Relaxed surfaces of LaCReO7 (Iba2)

Miller indices refer to the conventional cell with roughly a = 9.8 Å, b = 15.4 Å, c = 8.8 Å. A slab's termination, or an adsorbate's site, needn't be the most stable one. Unless it was free, the lattice is the bulk crystal's, which may come from another functional.

A (110) slab (8 C, 8 La, 56 O and 8 Re atoms), relaxed in r2SCAN+rVV10:
80
Lattice="8.8365 0 0 4.4183 8.8837 0 0 0 31.7006" pbc="T T F"
O 7.065 5.41 7.827
O 4.383 1.889 8.246
O 5.037 6.002 8.648
C 6.182 5.496 8.755
O 1.819 2.855 8.905
La 8.776 4.549 9.196
O 7.91 2.204 9.366
Re 3.347 2.284 9.531
O 6.542 5.023 9.946
O 10.923 5.618 9.953
O 12.761 8.363 10.004
O 3.089 0.896 10.542
Re 7.649 0.958 10.543
O 4.056 3.546 10.482
O 9.056 6.716 10.46
C 10.302 6.464 10.707
O 5.946 0.788 10.781
La 4.447 5.975 11.046
O 8.685 4.116 11.648
O 10.886 7.01 11.693
O 6.487 7.352 11.761
O 8.407 1.425 12.017
La 8.765 8.412 12.372
O 6.108 4.693 12.685
C 5.871 7.961 12.709
O 4.242 2.08 12.9
O 4.644 7.694 12.968
Re 7.783 4.576 13.06
O 3.424 4.772 13.158
O 6.49 8.852 13.4
O 8.38 6.102 13.618
O 6.482 0.155 13.663
O 1.671 2.734 13.838
Re 3.333 3.195 13.85
O 7.935 3.366 14.275
La 8.799 0.893 14.53
C 5.856 0.478 14.736
O 4.627 0.131 14.889
O 3.945 3.18 15.475
O 6.453 1.155 15.647
O 2.035 0.981 16.054
O 3.945 7.839 16.226
O 9.045 2.004 16.812
C 1.437 1.657 16.965
La 4.38 1.242 17.171
O 7.935 7.653 17.425
Re 12.169 7.824 17.851
O 10.508 8.285 17.863
O 2.064 1.98 18.037
O 8.38 4.917 18.082
O 6.49 2.167 18.3
O 3.424 6.247 18.542
Re 7.783 6.443 18.641
O 4.644 3.325 18.733
O 8.66 0.055 18.8
C 5.871 3.058 18.991
O 6.108 6.326 19.016
La 8.765 2.607 19.328
O 3.989 0.71 19.683
O 6.487 3.667 19.94
O 2.049 4.009 20.007
O 8.685 6.903 20.053
La 4.447 5.044 20.654
O 1.527 1.348 20.92
C 10.302 4.555 20.993
Re 3.231 1.177 21.158
O 7.507 1.24 21.158
O 9.056 4.303 21.241
O 4.056 7.473 21.219
O 3.925 2.656 21.697
O 10.923 5.401 21.747
O 6.542 5.996 21.755
Re 12.183 8.735 22.17
O 7.91 8.815 22.335
La 8.776 6.47 22.505
O 10.655 8.164 22.796
C 6.182 5.523 22.945
O 5.037 5.017 23.052
O 8.802 0.246 23.454
O 7.065 5.609 23.874

A (121) slab (12 C, 12 La, 84 O and 12 Re atoms), relaxed in r2SCAN+rVV10 with the first 52 atoms held:
120
Lattice="9.9218 0 0 0.9981 13.2279 0 0 0 30.9024" pbc="T T F"
Re 6.363 0.314 12.141
C 2.788 1.707 12.135
O 5.682 7.145 12.097
O 9.765 9.889 12.241
O 2.752 5.767 12.735
O 1.851 7.801 12.764
La 3.563 12.076 12.885
O 8.374 7.357 13.035
O 5.954 13.128 13.048
O 7.714 0.514 13.195
C 1.869 6.587 13.186
O 2.25 1.37 13.252
O 1.004 6.198 14.047
La 1.879 3.773 14.067
O 1.93 10.5 14.052
O 1.396 12.659 14.153
O 5.104 10.556 14.326
O 7.668 9.525 14.438
C 1.129 11.435 14.421
O 4.444 3.712 14.486
La 10.092 8.632 14.513
O 9.8 2.284 14.828
O 6.519 1.985 15.086
O 9.973 11.139 15.055
Re 6.566 10.58 15.241
O 7.225 12.173 15.269
O 3.969 12.756 15.345
La 8.407 0.329 15.694
Re 5.615 3.322 15.691
C 9.515 3.059 15.815
O 10.037 4.232 15.876
O 6.665 4.665 16.012
O 2.82 5.216 15.993
O 2.416 2.184 16.076
O 8.978 7.016 16.145
O 2.111 7.96 16.153
Re 2.381 0.544 16.606
O 8.722 2.664 16.74
O 9.114 9.126 16.847
O 6.302 10.05 16.871
O 0.749 0.117 17.012
Re 2.428 6.514 17.057
C 8.775 7.907 17.05
O 4.832 2.861 17.156
O 6.84 0.773 17.68
O 8.739 11.967 17.651
La 8.552 5.048 17.801
O 3.441 0.329 17.95
O 1.021 6.1 17.963
O 3.779 6.714 18.111
C 7.856 12.787 18.102
O 8.237 7.57 18.167
O 5.39 11.923 7.726
O 3.624 0.819 7.909
C 5.396 13.11 8.224
O 5.015 4.332 8.325
O 4.683 6.515 8.84
C 4.672 5.27 9.111
O 5.3 0.096 9.175
La 6.781 10.913 9.324
O 1.873 3.203 9.449
O 9.213 4.127 9.375
O 9.378 10.729 9.531
La 4.229 2.473 9.639
O 4.876 9.324 9.935
O 1.343 5.928 10.087
Re 0.752 4.292 10.211
O 1.52 8.954 10.152
O 4.223 4.923 10.309
O 7.802 6.054 10.649
O 7.534 8.837 10.731
Re 10.541 10.294 10.748
La 3.46 7.239 10.795
C 4.557 10.055 10.938
O 5.115 11.228 11.058
O 1.693 11.614 11.069
O 7.792 12.207 11.129
O 2.967 0.804 11.232
O 6.097 1.786 11.277
Re 7.348 7.355 11.636
O 3.73 9.673 11.819
O 0.513 3.875 11.891
O 3.184 2.906 11.953
La 7.863 9.967 18.943
O 6.94 3.45 19.006
O 6.33 5.595 19.011
O 6.992 12.389 18.961
O 10.181 3.686 19.128
O 2.749 2.495 19.342
C 6.124 4.369 19.343
La 5.118 1.576 19.445
O 10.368 9.689 19.43
O 5.719 8.419 19.676
O 5.059 4.081 20.015
Re 1.615 3.49 20.188
O 2.461 7.98 20.329
O 8.883 5.757 20.36
La 4.452 6.437 20.455
O 2.372 5.023 20.578
O 5.936 10.415 20.601
C 5.478 9.204 20.651
Re 1.559 9.41 20.719
O 2.644 10.769 20.944
O 8.835 11.373 20.918
O 8.192 8.422 21.02
O 4.918 13.218 20.964
O 6.871 0.789 21.218
O 1.091 2.71 21.6
Re 8.151 6.771 21.555
O 4.794 8.829 21.675
O 4.15 2.041 21.784
O 6.487 6.294 21.843
C 3.763 0.875 21.976
Re 8.29 12.56 22.054
O 0.754 9.144 22.188
La 4.586 11.386 22.332
O 6.901 11.931 22.928
O 3.267 0.373 23.046
O 9.026 6.632 23.001
O 9.549 12.876 23.146
